Orthorhombic Cu2PtAl3 from first principles

This crystal was modelled from Ti2PtAl3 (Cmmm; itself a constructed crystal) by replacing Ti by Cu.

How was it computed?
We optimised the atoms and lattice with plane-wave r2SCAN in our DFT code, keeping the symmetry. For comparison we relaxed it with the hybrid HSE06 (our DFT code), PBEsol (our DFT code) and the machine-learned potential PET-OMat-S.

Computing times, on virtual CPUs of a shared AMD EPYC server
Method | k-points | One run
r2SCAN (our DFT code) | 10×10×9 | 48 s on 1 CPU
PBEsol (our DFT code) | 10×10×9 | 46 s on 1 CPU
r2SCAN+SOC (our DFT code) | 10×10×9 | 56 s on 2 CPUs
TM (VASP) | 10×10×9 | not given
HSE06 (our DFT code) | 8×8×7 | 37 s on 4 CPUs
PET-OMat-S | n/a | under 1 s on 1 CPU
One run is the wall time to compute the 6-atom cell from scratch, at fixed geometry with those k-points, plus any analysis of its bands, orbitals and charges, which differs between methods.

HSE06 tends to make a metal's bands too wide and its moments too large, so a GGA is often nearer to measurement. The density of states is a broadened average over interpolated bands, and can be 20% or more from the value at the Fermi level itself.

Where are the atoms?
The crystal is orthorhombic (Cmmm). Its primitive cell in extended XYZ format, in Å:
6
Lattice="1.7832 -5.9596 0 1.7832 5.9596 0 0 0 3.831" pbc="T T T"
Al 0 0 0
Al 1.783 -4.002 1.915
Al 1.783 4.002 1.915
Cu 1.783 -2.083 0
Cu 1.783 2.083 0
Pt 1.783 0 1.915

What does the calculation predict?
Property | r2SCAN | HSE06 | PBEsol | PET-OMat-S
Formation energy (eV/atom) | −0.479 | −0.521 | −0.454 | −0.446
Volume per atom (Å³) | 13.57 | 13.80 | 13.51 | 13.91
Bulk modulus (GPa) | n/a | n/a | 151 | 132
Density of states at E_F (states/eV per atom) | 0.25 | 0.21 | 0.27 | n/a
Shear modulus (GPa) | n/a | n/a | 52 | 40
Debye temperature from elasticity (K) | n/a | n/a | 353 | 310
Highest phonon at Γ (cm⁻¹) | 354 | 343 | 350 | 351

It has no band gap in r2SCAN. It has none in HSE06 either.

What is known of its stability?
At 0 K, r2SCAN finds no imaginary vibration at the zone centre.